Relaxed point defects in C4H4O3N2 (P212121)

Each is one defect in a periodic cell, named by the atoms that it adds and removes. Nearby atoms may have rearranged, and its site needn't be the most stable one. Unless it was free, the lattice is the bulk crystal's, which may come from another functional.

One O vacancy (C32H32N16O23, charge +1, atomic moments summing to 0.7 μB), loosely relaxed in r2SCAN+rVV10:
103
Lattice="4.7802 -7.0091 0 -4.7802 -7.0091 0 0 0 -14.4794" pbc="T T T"
H -1.383 -9.348 -14.31
H -1.304 -2.307 -14.317
O 0.93 -11.049 -14.224
O 0.966 -4.062 -14.208
C 0.143 -11.449 -13.387
C 0.163 -4.444 -13.379
C -1.293 -9.401 -13.225
C -1.23 -2.366 -13.232
N -0.919 -10.758 -12.856
H -0.53 -8.7 -12.877
N -0.891 -3.732 -12.858
H -0.452 -1.684 -12.879
H -2.249 -9.166 -12.76
H 2.596 -9.117 -12.775
O -3.862 -6.723 -12.812
O 0.886 -6.742 -12.802
C 0.13 -12.82 -12.677
C 0.114 -5.815 -12.672
C -1.617 -11.557 -11.959
C -1.618 -4.522 -11.978
N -0.983 -5.739 -11.856
N 3.823 -5.752 -11.844
O 2.137 -4.251 -11.363
O -2.651 -4.21 -11.402
H -1.392 -6.501 -11.301
H 3.421 -6.519 -11.293
H 1.361 -3.02 -10.466
H 1.375 -10.05 -10.43
O -2.11 -7.767 -10.311
O 2.596 -7.733 -10.301
N 0.957 -2.256 -9.901
N 0.969 -9.31 -9.837
C -3.156 -8.066 -9.757
C 1.586 -8.083 -9.715
C -0.13 -2.324 -9.072
C -0.107 -9.411 -8.999
H -2.541 -5.679 -8.954
O -0.875 -10.342 -8.864
N -3.866 -7.273 -8.857
H 2.141 -5.69 -8.898
O -0.908 -3.243 -8.918
H 0.52 -12.228 -8.831
N 0.864 -7.321 -8.794
H 0.409 -5.275 -8.818
C -3.495 -5.917 -8.484
C 1.185 -5.947 -8.442
C -0.159 -8.057 -8.266
C -0.149 -0.962 -8.344
O 3.85 -7.601 -7.485
O -0.955 -7.707 -7.407
H -3.403 -5.854 -7.4
H 1.251 -5.875 -7.357
H -1.154 -11.762 -7.067
H -1.013 -4.679 -7.033
O 1.538 -2.931 -6.954
O 1.339 -10.085 -6.631
C -2.476 -9.585 -6.112
C -1.197 -11.78 -5.98
C 2.239 -9.64 -5.944
C -1.045 -4.634 -5.945
H -0.249 -12.114 -5.564
H 2.774 -5.415 -5.632
H -1.79 -5.333 -5.564
N -1.446 -10.408 -5.527
H -0.073 -4.881 -5.521
N -1.4 -3.281 -5.543
O -3.045 -7.267 -5.376
C 2.305 -8.255 -5.271
C -2.366 -8.248 -5.324
O 1.473 -7.373 -5.326
C -0.642 -2.454 -4.729
C -0.813 -9.698 -4.624
N 3.471 -8.275 -4.556
N -1.273 -8.481 -4.437
O 0.451 -2.721 -4.239
H 3.87 -7.497 -4.006
H -0.843 -7.72 -3.858
H 0.833 -10.838 -3.267
H 0.957 -4.035 -3.323
O -0.322 -13.162 -3.213
O -0.3 -6.338 -3.17
N 1.314 -11.596 -2.782
N 1.348 -4.781 -2.732
C 0.702 -12.829 -2.629
C 0.72 -5.996 -2.572
C -2.338 -4.482 -2.002
O -1.557 -3.559 -1.95
O -1.538 -10.755 -1.884
C 2.45 -4.668 -1.934
H -2.858 -8.618 -1.762
N -3.33 -6.575 -1.753
H 0.181 -1.214 -1.771
N 1.435 -6.739 -1.657
H 1.823 -8.798 -1.604
H 0.09 -8.322 -1.603
C -3.627 -7.949 -1.366
C -2.268 -5.841 -1.264
C 1.086 -8.085 -1.228
C 2.507 -6.013 -1.171
O -1.437 -6.206 -0.464
O 3.338 -6.383 -0.372
H -3.648 -8.002 -0.278
H 1.074 -8.111 -0.139

One N vacancy (C32H32N15O24, charge +1), loosely relaxed in r2SCAN+rVV10:
103
Lattice="4.7802 -7.0091 0 -4.7802 -7.0091 0 0 0 -14.4794" pbc="T T T"
H -1.162 -2.401 -14.363
H -1.305 -9.282 -14.252
O 1.008 -10.959 -14.214
O 1.032 -4.133 -14.127
C 0.227 -11.388 -13.388
C 0.205 -4.5 -13.317
C -1.17 -2.414 -13.274
C -1.254 -9.372 -13.167
H 2.623 -9.154 -12.907
O -3.742 -6.659 -12.861
H -0.427 -1.716 -12.881
N -0.847 -10.729 -12.832
H -0.531 -8.655 -12.77
N -0.858 -3.769 -12.838
C 0.24 -12.768 -12.7
H -2.238 -9.189 -12.735
O 0.909 -6.782 -12.648
C 0.133 -5.852 -12.576
C -1.514 -11.555 -11.943
C -1.6 -4.524 -11.946
N -0.829 -12.742 -11.846
N -0.983 -5.748 -11.789
O -2.635 -4.192 -11.378
H 3.587 -6.545 -11.316
O 2.234 -4.281 -11.334
H -1.393 -6.489 -11.216
H 1.484 -9.82 -10.736
O 2.968 -7.916 -10.591
H 1.541 -3.082 -10.388
N 1.145 -9.09 -10.067
O -2.007 -7.772 -10.081
C 1.884 -7.914 -10.012
H 1.687 -5.832 -9.798
N 1.105 -2.35 -9.801
C -3.074 -8.136 -9.612
O -0.541 -10.441 -9.285
H 0.227 -6.729 -9.295
C 1.317 -6.731 -9.303
C 0.231 -9.503 -9.164
C -0.046 -2.456 -9.063
O -0.803 -3.4 -8.975
H 0.449 -12.35 -8.82
N -3.883 -7.379 -8.76
H -2.602 -5.753 -8.73
C -3.598 -6.011 -8.368
H 1.692 -6.705 -8.271
C -0.18 -1.096 -8.35
C 0.274 -8.925 -7.754
O 3.713 -7.739 -7.592
H -3.647 -5.948 -7.28
O 1.373 -9.693 -7.11
O -0.489 -8.259 -7.147
H -1.083 -11.39 -7.046
H -1.232 -4.479 -7.015
O 1.22 -2.798 -6.661
C 2.13 -9.272 -6.145
C -1.278 -11.493 -5.975
C -1.396 -4.409 -5.938
C -2.73 -9.47 -5.84
H 2.674 -5.177 -5.833
O 1.461 -6.954 -5.661
H -2.211 -5.059 -5.609
N -1.727 -3.023 -5.612
H -0.398 -11.859 -5.448
N -1.653 -10.203 -5.412
C 2.169 -7.908 -5.447
H -0.486 -4.66 -5.395
O -3.351 -7.157 -5.224
C -2.619 -8.118 -5.102
C -0.84 -9.418 -4.602
C -0.997 -2.254 -4.626
N 3.192 -8.038 -4.544
O 0.3 -9.699 -4.252
N -1.493 -8.238 -4.33
H 3.627 -7.284 -3.969
O -0.038 -2.667 -4.025
H -1.014 -7.471 -3.814
H 0.969 -10.923 -3.157
O -0.307 -13.195 -3.087
O -0.219 -6.194 -3.144
H 0.974 -3.894 -3.116
N 1.385 -11.697 -2.636
N 1.424 -4.666 -2.63
C 0.739 -12.907 -2.511
C 0.792 -5.887 -2.519
C -2.279 -4.628 -1.841
C 2.527 -4.59 -1.817
O -1.472 -10.677 -1.718
H -2.893 -8.749 -1.661
H 0.187 -8.279 -1.655
N -3.312 -6.697 -1.651
O -1.489 -3.715 -1.745
H 0.154 -1.296 -1.703
H 1.92 -8.729 -1.62
N 1.506 -6.669 -1.634
C -3.654 -8.063 -1.279
C 1.165 -8.032 -1.246
C -2.224 -6.005 -1.15
C 2.573 -5.962 -1.11
O -1.389 -6.415 -0.373
O 3.386 -6.361 -0.305
H -3.693 -8.125 -0.193
H 1.129 -8.081 -0.159

One N vacancy (C32H32N15O24, charge -1), loosely relaxed in r2SCAN+rVV10:
103
Lattice="4.7802 -7.0091 0 -4.7802 -7.0091 0 0 0 -14.4794" pbc="T T T"
H -1.289 -2.284 -14.292
H -1.333 -9.265 -14.184
O 0.996 -10.964 -14.122
O 0.988 -4.049 -14.137
C 0.196 -11.382 -13.304
C 0.174 -4.398 -13.302
C -1.185 -2.301 -13.208
C -1.249 -9.355 -13.103
O -3.825 -6.666 -12.852
H -0.392 -1.617 -12.896
N -0.877 -10.719 -12.773
N -0.861 -3.657 -12.794
H 2.663 -9.019 -12.728
H -0.49 -8.665 -12.727
O 0.832 -6.706 -12.716
C 0.176 -12.767 -12.645
H -2.201 -9.13 -12.628
C 0.087 -5.757 -12.581
C -1.572 -11.551 -11.9
C -1.61 -4.41 -11.892
N 3.888 -5.735 -11.793
N -0.997 -5.641 -11.752
O 2.143 -4.287 -11.357
O -2.633 -4.056 -11.329
H 3.506 -6.543 -11.229
H -1.466 -6.402 -11.235
O -2.419 -7.645 -10.617
H 1.35 -3.035 -10.484
O 2.943 -7.809 -10.437
H 1.466 -9.678 -10.207
N 0.889 -2.28 -9.961
C -3.337 -8.029 -9.912
C 1.885 -7.763 -9.754
N 1.123 -8.867 -9.682
O -0.795 -10.118 -9.365
H 0.426 -6.269 -9.303
H 2.126 -5.71 -9.22
C -0.13 -2.416 -9.056
H 0.322 -12.243 -8.981
C -0.115 -9.09 -9.035
C 1.452 -6.543 -9.015
H -2.731 -5.654 -9.034
N -4.004 -7.293 -8.945
O -0.833 -3.386 -8.862
C -3.693 -5.915 -8.597
C -0.744 -8.041 -8.379
C -0.202 -1.045 -8.355
H 1.444 -6.745 -7.937
O 3.81 -7.696 -7.483
H -3.632 -5.841 -7.512
O -1.367 -7.635 -7.435
H -1.071 -11.444 -7.2
H -0.922 -4.725 -6.998
O 1.446 -10.126 -6.858
O 1.375 -2.801 -6.871
C -1.187 -11.527 -6.117
C 2.253 -9.673 -6.079
C -2.577 -9.448 -6.045
H 2.791 -5.224 -5.883
C -1.041 -4.675 -5.916
H -0.254 -11.863 -5.667
N -1.512 -10.213 -5.587
O 1.475 -7.371 -5.588
H -1.813 -5.377 -5.592
N -1.429 -3.32 -5.555
C 2.266 -8.279 -5.424
H -0.098 -4.908 -5.427
C -2.511 -8.155 -5.269
O -3.269 -7.196 -5.31
C -0.779 -9.505 -4.657
C -0.751 -2.497 -4.678
N 3.35 -8.308 -4.588
N -1.418 -8.314 -4.432
O 0.273 -9.85 -4.114
H 3.754 -7.519 -4.071
O 0.272 -2.76 -4.058
H -0.97 -7.565 -3.895
H 0.957 -11.021 -3.212
H 1.051 -3.967 -3.177
O -0.221 -6.237 -3.088
O -0.287 -13.311 -3.048
N 1.385 -11.774 -2.644
N 1.46 -4.732 -2.618
C -4.021 -5.982 -2.503
C 0.806 -5.937 -2.497
C -2.294 -4.669 -1.84
C 2.542 -4.66 -1.782
H 0.2 -8.338 -1.705
O -1.522 -3.737 -1.729
H 0.246 -1.392 -1.719
O -1.457 -10.752 -1.639
H -2.801 -8.796 -1.612
H 1.919 -8.785 -1.574
N -3.271 -6.758 -1.628
N 1.51 -6.729 -1.603
C -3.588 -8.127 -1.256
C 1.149 -8.09 -1.232
C -2.214 -6.034 -1.13
C 2.573 -6.032 -1.081
O -1.382 -6.408 -0.328
O 3.377 -6.43 -0.263
H -3.665 -8.188 -0.172
H 1.052 -8.144 -0.149

One interstitial C atom (C33H32N16O24, charge +2), loosely relaxed in r2SCAN+rVV10:
105
Lattice="4.7802 -7.0091 0 -4.7802 -7.0091 0 0 0 -14.4794" pbc="T T T"
H 1.144 -8.201 -14.443
H -1.317 -9.326 -14.24
H -1.175 -2.338 -14.217
O 0.987 -11.036 -14.106
O 1.052 -4.176 -14.048
C 0.17 -11.435 -13.298
C -1.245 -9.377 -13.155
C 0.215 -4.527 -13.242
C -1.132 -2.405 -13.132
N -0.893 -10.735 -12.78
H -0.475 -8.685 -12.806
O -3.886 -6.728 -12.777
N -0.844 -3.783 -12.762
H -0.347 -1.744 -12.754
H -2.203 -9.128 -12.701
H 2.687 -9.134 -12.704
C 0.12 -12.817 -12.627
O 0.888 -6.816 -12.572
C 0.115 -5.883 -12.516
C -1.615 -11.532 -11.906
C -1.617 -4.545 -11.901
N 3.806 -5.741 -11.8
N -1.019 -5.78 -11.747
H -1.511 -6.546 -11.279
H 3.358 -6.53 -11.327
O -2.653 -4.204 -11.342
O 2.144 -4.21 -11.306
H 1.222 -10.038 -10.564
H 1.069 -3.095 -10.481
O -2.481 -7.81 -10.422
O 2.538 -7.792 -10.423
N 0.788 -9.252 -10.042
N 0.615 -2.325 -9.962
C -3.524 -8.112 -9.88
C 1.452 -8.048 -9.942
H 1.963 -5.57 -9.306
C -0.31 -9.276 -9.234
H -2.975 -5.684 -9.237
H 0.086 -12.252 -9.115
N 0.692 -7.198 -9.121
C -0.448 -2.38 -9.103
O -1.083 -10.185 -9.005
N -4.264 -7.289 -9.01
H 0.249 -5.165 -9.036
C 1.062 -5.842 -8.758
O -1.19 -3.307 -8.847
C -3.914 -5.905 -8.732
C -0.355 -7.875 -8.591
C -0.497 -0.987 -8.445
O -1.132 -7.465 -7.733
H -3.801 -5.779 -7.654
H 1.234 -5.799 -7.681
O 3.509 -7.63 -7.564
H -1.363 -11.66 -7.441
O 1.177 -2.707 -7.137
H -0.935 -4.607 -6.965
C -2.684 -9.302 -6.487
C -1.376 -11.486 -6.369
N -1.543 -10.053 -6.116
O 1.372 -9.758 -6.103
H -0.445 -11.82 -5.906
H 2.571 -5.002 -5.896
C -1.002 -4.532 -5.877
C 2.603 -9.364 -5.751
C -2.526 -7.954 -5.731
O -3.263 -7.006 -5.702
H -1.872 -5.087 -5.513
N -1.167 -3.125 -5.531
H -0.092 -4.892 -5.398
C -0.813 -9.292 -5.327
C 2.805 -8.007 -5.116
O 1.998 -7.106 -5.114
C 0.571 -9.584 -4.954
N -1.326 -8.111 -5.009
C -0.23 -2.339 -4.694
N 4.01 -8.132 -4.487
H -0.857 -7.433 -4.351
O 0.815 -2.798 -4.291
O 1.011 -9.56 -3.844
H 4.409 -7.386 -3.811
H 1.089 -4.259 -3.275
O -0.168 -6.578 -3.121
O -0.098 -13.254 -2.972
N 1.44 -4.982 -2.654
H 1.033 -10.952 -2.586
C 0.827 -6.205 -2.492
C -3.873 -6 -2.293
N -3.251 -4.781 -2.309
O -1.481 -10.904 -1.787
C 2.527 -4.83 -1.829
H -2.799 -8.921 -1.634
H 0.252 -1.43 -1.626
H 0.228 -8.536 -1.454
N -3.179 -6.86 -1.486
N 1.523 -6.911 -1.538
C -2.111 -4.79 -1.537
H 1.973 -8.948 -1.351
O -1.283 -3.914 -1.448
C -3.542 -8.244 -1.206
C 1.194 -8.243 -1.049
C 2.58 -6.158 -1.049
C -2.085 -6.208 -0.935
O -1.265 -6.677 -0.182
O 3.397 -6.512 -0.23
H -3.583 -8.375 -0.126

One interstitial C atom (C33H32N16O24, charge -2), loosely relaxed in r2SCAN+rVV10:
105
Lattice="4.7802 -7.0091 0 -4.7802 -7.0091 0 0 0 -14.4794" pbc="T T T"
H -3.9 -8.222 -14.465
H -1.472 -9.376 -14.239
O 0.794 -4.105 -14.218
H -1.472 -2.33 -14.18
C 0.409 -11.161 -13.815
C 1.039 -12.422 -13.727
C -0.014 -4.53 -13.414
C -1.306 -9.519 -13.174
C -1.362 -2.421 -13.102
N -0.679 -10.824 -12.965
O 0.733 -6.824 -12.877
H -0.652 -8.719 -12.821
C -0.05 -5.903 -12.75
N -1.017 -3.801 -12.79
C -4.163 -6.287 -12.707
H -0.578 -1.755 -12.736
H -2.252 -9.489 -12.645
H 2.47 -9.19 -12.625
O -3.695 -7.405 -12.367
C -1.182 -11.693 -12.05
N -0.484 -12.855 -11.925
N -1.031 -5.787 -11.78
C -1.659 -4.576 -11.845
H -1.45 -6.583 -11.295
H 3.873 -6.54 -11.315
O 2.592 -4.455 -11.335
O -2.598 -4.24 -11.123
H 1.682 -3.228 -10.513
H 1.449 -10.031 -10.432
O 2.685 -7.72 -10.386
O -1.893 -7.926 -10.278
N 1.199 -2.47 -9.977
N 1.029 -9.251 -9.878
C -2.981 -8.244 -9.834
C 1.672 -8.036 -9.79
C 0.052 -2.539 -9.232
H -2.582 -5.767 -9.127
H 2.25 -5.625 -9.074
O -0.73 -3.461 -9.114
H 0.462 -12.431 -9.021
C -0.021 -9.327 -9.01
N -3.794 -7.448 -9.023
N 0.969 -7.241 -8.883
H 0.533 -5.201 -8.895
O -0.758 -10.267 -8.794
C -3.515 -6.068 -8.657
C 1.324 -5.872 -8.556
C -0.065 -1.166 -8.544
C -0.076 -7.938 -8.343
O 3.872 -7.814 -7.742
H -3.435 -6 -7.573
O -0.881 -7.539 -7.519
H 1.444 -5.781 -7.478
H -1.075 -4.546 -7.05
H -0.947 -11.698 -6.972
O 1.408 -9.844 -6.868
O 1.47 -2.979 -6.93
C -2.511 -9.57 -6.114
C 2.228 -9.448 -6.063
C -1.153 -4.502 -5.964
C -1.089 -11.619 -5.895
N -1.457 -10.251 -5.566
O -3.247 -7.259 -5.65
H 2.898 -5.287 -5.569
H -1.93 -5.185 -5.614
N -1.485 -3.14 -5.571
O 1.515 -7.153 -5.496
H -0.205 -4.776 -5.507
H -0.172 -11.867 -5.365
C -2.482 -8.179 -5.448
C 2.296 -8.075 -5.36
C -0.753 -9.431 -4.684
C -0.745 -2.335 -4.715
N -1.423 -8.231 -4.585
N 3.401 -8.136 -4.564
O 0.317 -2.624 -4.186
O 0.287 -9.718 -4.118
H -1.053 -7.445 -4.01
H 3.855 -7.386 -3.956
H 0.85 -3.868 -3.268
O -0.22 -13.312 -3.159
O -0.453 -6.13 -3.236
H 1.01 -11.055 -3.062
N 1.237 -4.651 -2.735
C 0.571 -5.85 -2.619
N 1.32 -11.777 -2.42
C 0.689 -13.001 -2.344
C 2.34 -4.606 -1.926
O -1.639 -10.71 -1.836
H -0.061 -8.24 -1.771
N 1.275 -6.649 -1.755
H 1.668 -8.698 -1.701
H -3.081 -8.732 -1.465
O -1.627 -3.78 -1.455
H -0.046 -1.358 -1.5
C 0.912 -7.991 -1.355
N -3.572 -6.7 -1.351
C -2.551 -4.579 -1.399
C 2.353 -5.972 -1.219
C -3.867 -8.083 -1.064
O 3.136 -6.393 -0.399
C -2.73 -5.782 -0.378
H 0.854 -8.023 -0.274
O 0.754 -10.272 -0.133
O -1.577 -6.334 -0.043

One interstitial C atom (C33H32N16O24, charge +1, atomic moments summing to 0.6 μB), loosely relaxed in r2SCAN+rVV10:
105
Lattice="4.7802 -7.0091 0 -4.7802 -7.0091 0 0 0 -14.4794" pbc="T T T"
H 1.147 -8.103 -14.391
H -1.328 -9.329 -14.277
O 0.999 -11.042 -14.163
H -1.16 -2.319 -14.234
O 1.071 -4.157 -14.049
C 0.19 -11.439 -13.348
C -1.239 -9.383 -13.194
C 0.228 -4.508 -13.25
C -1.12 -2.388 -13.15
N -0.872 -10.739 -12.824
H -0.473 -8.685 -12.849
O -3.853 -6.726 -12.807
N -0.835 -3.765 -12.778
H -0.335 -1.731 -12.767
C 0.151 -12.816 -12.661
H -2.192 -9.144 -12.726
H 2.701 -9.116 -12.719
O 0.896 -6.796 -12.58
C 0.123 -5.863 -12.522
C -1.581 -11.534 -11.937
C -1.613 -4.531 -11.924
N -1.01 -5.759 -11.756
N 3.845 -5.739 -11.827
O -2.663 -4.195 -11.391
H -1.495 -6.523 -11.27
H 3.407 -6.521 -11.328
O 2.181 -4.214 -11.333
H 1.26 -10.01 -10.576
O 2.556 -7.756 -10.47
H 1.145 -3.048 -10.499
O -2.387 -7.782 -10.435
N 0.83 -9.228 -10.052
C 1.486 -8.018 -9.954
N 0.69 -2.273 -9.996
C -3.439 -8.069 -9.887
H 1.98 -5.534 -9.302
C -0.267 -9.264 -9.24
H -2.876 -5.644 -9.204
C -0.393 -2.331 -9.157
H 0.183 -12.215 -9.08
N 0.734 -7.183 -9.126
O -1.037 -10.182 -9.039
N -4.173 -7.254 -9.028
H 0.268 -5.157 -8.976
O -1.146 -3.261 -8.952
C -3.819 -5.879 -8.712
C 1.096 -5.831 -8.74
C -0.31 -7.87 -8.582
C -0.446 -0.94 -8.488
O 3.538 -7.562 -7.652
O -1.076 -7.469 -7.72
H 1.297 -5.815 -7.669
H -3.713 -5.782 -7.631
H -1.485 -11.643 -7.454
O 1.103 -2.717 -7.147
H -0.87 -4.691 -6.873
C -2.765 -9.323 -6.459
C -1.466 -11.49 -6.38
N -1.633 -10.064 -6.1
H -0.517 -11.828 -5.967
H 2.503 -5.029 -5.894
C -0.965 -4.672 -5.785
O 1.255 -10.159 -5.688
C -2.645 -8.006 -5.687
O -3.364 -7.031 -5.71
C 2.451 -9.622 -5.47
H -1.816 -5.281 -5.473
N -1.204 -3.295 -5.369
H -0.05 -5.023 -5.312
C -0.925 -9.337 -5.239
O 1.837 -7.311 -5.079
C 2.649 -8.217 -5.035
N -1.505 -8.176 -4.903
C 0.364 -9.651 -4.708
C -0.273 -2.445 -4.699
N 3.928 -8.233 -4.547
H -1.045 -7.488 -4.279
O 0.835 -2.799 -4.319
H 4.364 -7.443 -4.017
O 0.715 -9.372 -3.584
H 1.119 -4.208 -3.284
O -0.037 -13.205 -3.093
O -0.213 -6.488 -3.041
H 1.213 -10.904 -2.801
N 1.468 -4.942 -2.669
C 0.817 -6.144 -2.467
N -3.143 -4.752 -2.453
C -3.819 -5.949 -2.418
C 2.562 -4.807 -1.855
O -1.447 -10.881 -1.797
H -2.833 -8.871 -1.706
H 0.233 -1.34 -1.689
N -3.166 -6.802 -1.554
C -2.058 -4.763 -1.613
N 1.529 -6.862 -1.523
O -1.235 -3.885 -1.473
H 0.211 -8.46 -1.39
H 1.938 -8.901 -1.297
C -3.556 -8.176 -1.271
C 2.611 -6.132 -1.076
C 1.181 -8.174 -0.996
C -2.086 -6.162 -0.974
O 3.441 -6.493 -0.268
H -3.593 -8.308 -0.191
O -1.311 -6.623 -0.166

One interstitial C atom (C33H32N16O24, charge -1, atomic moments summing to 0.7 μB), loosely relaxed in r2SCAN+rVV10:
105
Lattice="4.7802 -7.0091 0 -4.7802 -7.0091 0 0 0 -14.4794" pbc="T T T"
O -1.807 -6.375 -14.356
H -1.519 -9.313 -14.205
O 0.901 -4.074 -14.124
H -1.46 -2.411 -14.147
C 0.915 -12.434 -13.786
C 0.36 -11.11 -13.795
C 0.134 -4.488 -13.28
C -1.334 -9.479 -13.146
C -1.345 -2.46 -13.067
N -0.736 -10.807 -12.977
H -0.65 -8.71 -12.784
O 0.909 -6.784 -12.759
C -4.271 -6.315 -12.729
N -0.918 -3.805 -12.704
H -0.598 -1.746 -12.719
H -2.267 -9.44 -12.595
H 2.48 -9.267 -12.589
C 0.149 -5.859 -12.577
O -3.775 -7.409 -12.422
C -1.267 -11.705 -12.094
N -0.602 -12.896 -11.993
C -1.572 -4.612 -11.793
N -0.867 -5.783 -11.657
H 3.749 -6.566 -11.362
O 2.517 -4.465 -11.387
H -1.276 -6.585 -11.159
O -2.62 -4.355 -11.21
H 1.65 -3.202 -10.488
H 1.465 -10.06 -10.431
O 2.734 -7.757 -10.384
O -1.928 -7.897 -10.305
N 1.183 -2.445 -9.954
N 1.061 -9.276 -9.892
C -2.994 -8.221 -9.809
C 1.712 -8.064 -9.794
C 0.037 -2.522 -9.21
H -2.564 -5.759 -9.061
H 2.28 -5.648 -9.081
O -0.752 -3.442 -9.127
H 0.476 -12.416 -8.973
C -0.013 -9.345 -9.047
N -3.786 -7.434 -8.98
O -0.772 -10.274 -8.872
N 0.999 -7.268 -8.902
H 0.562 -5.226 -8.878
C -3.506 -6.056 -8.606
C 1.359 -5.901 -8.559
C -0.065 -1.154 -8.505
C -0.061 -7.959 -8.371
O 3.872 -7.799 -7.708
O -0.874 -7.554 -7.562
H -3.438 -5.994 -7.521
H 1.493 -5.826 -7.482
H -1.056 -4.576 -7.079
H -0.915 -11.677 -7.003
O 1.411 -9.894 -6.918
O 1.49 -2.973 -6.943
C -2.492 -9.565 -6.125
C 2.223 -9.485 -6.113
C -1.133 -4.525 -5.993
C -1.068 -11.614 -5.927
N -1.434 -10.249 -5.582
O -3.233 -7.259 -5.632
H 2.911 -5.283 -5.621
H -1.901 -5.216 -5.639
N -1.483 -3.164 -5.611
O 1.482 -7.192 -5.55
H -0.178 -4.781 -5.539
H -0.158 -11.874 -5.391
C -2.463 -8.179 -5.45
C 2.27 -8.106 -5.417
C -0.757 -2.349 -4.756
C -0.732 -9.434 -4.697
N -1.397 -8.231 -4.593
N 3.375 -8.156 -4.618
O 0.3 -2.624 -4.206
O 0.306 -9.723 -4.122
H -1.031 -7.448 -4.025
H 3.81 -7.392 -4.04
H 0.881 -3.84 -3.306
O -0.256 -13.256 -3.223
O -0.443 -6.097 -3.189
H 1.059 -11.037 -3.106
N 1.264 -4.611 -2.743
C 0.595 -5.807 -2.609
C 0.639 -12.978 -2.402
N 1.297 -11.759 -2.427
C 2.367 -4.56 -1.935
O -1.617 -10.66 -1.828
H 1.683 -8.651 -1.67
H -0.038 -8.185 -1.731
N 1.307 -6.599 -1.733
H -3.233 -8.761 -1.581
H -0.184 -1.321 -1.593
N -3.646 -6.715 -1.408
C -2.577 -4.633 -1.408
O -1.627 -3.876 -1.373
C 0.937 -7.935 -1.32
C -3.992 -8.097 -1.155
C 2.388 -5.92 -1.22
O 3.179 -6.331 -0.398
C -2.879 -5.841 -0.42
H 0.895 -7.961 -0.237
H 0.754 -1.257 -0.081
O 0.795 -10.215 -0.041

One interstitial H atom (C32H33N16O24, charge +1), loosely relaxed in r2SCAN+rVV10:
105
Lattice="4.7802 -7.0091 0 -4.7802 -7.0091 0 0 0 -14.4794" pbc="T T T"
O 0.972 -11.037 -14.183
H -1.378 -9.353 -14.244
H -1.299 -2.383 -14.22
O 1.023 -4.073 -14.059
H -3.014 -6.577 -13.508
C 0.18 -11.427 -13.356
C -1.269 -9.403 -13.161
C 0.212 -4.463 -13.242
C -1.226 -2.418 -13.134
N -0.88 -10.762 -12.803
H -0.501 -8.706 -12.817
O -3.799 -6.739 -12.819
H -0.466 -1.717 -12.783
C 0.161 -12.791 -12.665
H -2.215 -9.185 -12.668
H 2.596 -9.178 -12.681
O 0.931 -6.764 -12.696
N -0.856 -3.764 -12.73
C 0.165 -5.835 -12.539
C -1.557 -11.572 -11.921
C -1.585 -4.567 -11.869
N 3.915 -5.8 -11.846
N -0.919 -5.761 -11.705
O -2.672 -4.301 -11.368
H 3.524 -6.573 -11.256
O 2.214 -4.333 -11.296
H -1.329 -6.519 -11.131
H 1.479 -9.958 -10.48
O -2.162 -7.749 -10.38
H 1.391 -3.036 -10.383
O 2.724 -7.657 -10.348
N 1.049 -9.192 -9.95
N 0.964 -2.26 -9.873
C -3.17 -8.059 -9.752
C 1.679 -7.98 -9.784
C -0.063 -9.302 -9.151
O -0.839 -10.232 -9.083
C -0.132 -2.337 -9.05
H 0.493 -12.226 -8.86
N -3.877 -7.278 -8.859
N 0.939 -7.223 -8.896
H -2.561 -5.667 -8.916
H 2.231 -5.595 -8.903
O -0.923 -3.25 -8.947
H 0.496 -5.176 -8.832
C -3.53 -5.911 -8.486
C 1.267 -5.866 -8.478
C -0.134 -7.949 -8.411
C -0.166 -0.97 -8.336
O -0.964 -7.578 -7.609
O 3.805 -7.578 -7.528
H -3.48 -5.851 -7.4
H 1.316 -5.838 -7.391
H -1.07 -11.641 -7.116
H -1.105 -4.735 -7.068
O 1.396 -9.98 -6.982
O 1.418 -2.93 -6.933
C 2.198 -9.593 -6.156
C -2.55 -9.555 -6.115
C -1.13 -11.614 -6.029
C -1.177 -4.663 -5.985
H 2.886 -5.303 -5.679
H -0.168 -11.875 -5.594
N -1.477 -10.261 -5.618
O 1.459 -7.302 -5.562
H -1.943 -5.351 -5.619
N -1.526 -3.295 -5.628
O -3.301 -7.281 -5.485
H -0.215 -4.901 -5.533
C -2.51 -8.196 -5.387
C 2.236 -8.225 -5.442
C -0.758 -9.484 -4.725
C -0.817 -2.512 -4.732
N -1.407 -8.277 -4.579
N 3.322 -8.308 -4.608
O 0.279 -9.787 -4.148
H 3.749 -7.524 -4.105
O 0.203 -2.829 -4.129
H -1.006 -7.526 -4.01
H 1.131 -10.985 -3.36
O -0.266 -13.19 -3.301
H 0.908 -4.053 -3.168
O -0.319 -6.368 -2.862
N 1.487 -11.776 -2.792
C -4.022 -5.921 -2.704
N 1.351 -4.787 -2.592
C 0.752 -6.009 -2.392
H 0.042 -1.322 -1.991
H -3.032 -8.805 -1.782
C -2.305 -4.727 -1.841
C 2.488 -4.665 -1.832
O -1.54 -10.725 -1.747
N -3.416 -6.753 -1.737
H 0.325 -8.433 -1.622
O -1.503 -3.851 -1.612
H 2.064 -8.798 -1.532
N 1.556 -6.766 -1.54
C -3.82 -8.124 -1.446
C 1.27 -8.143 -1.164
C -2.471 -6.054 -1.082
C 2.618 -6.023 -1.106
H 0.788 -1.245 -0.379
O 3.492 -6.367 -0.325
H 1.207 -8.209 -0.079
O -1.935 -6.376 -0.009
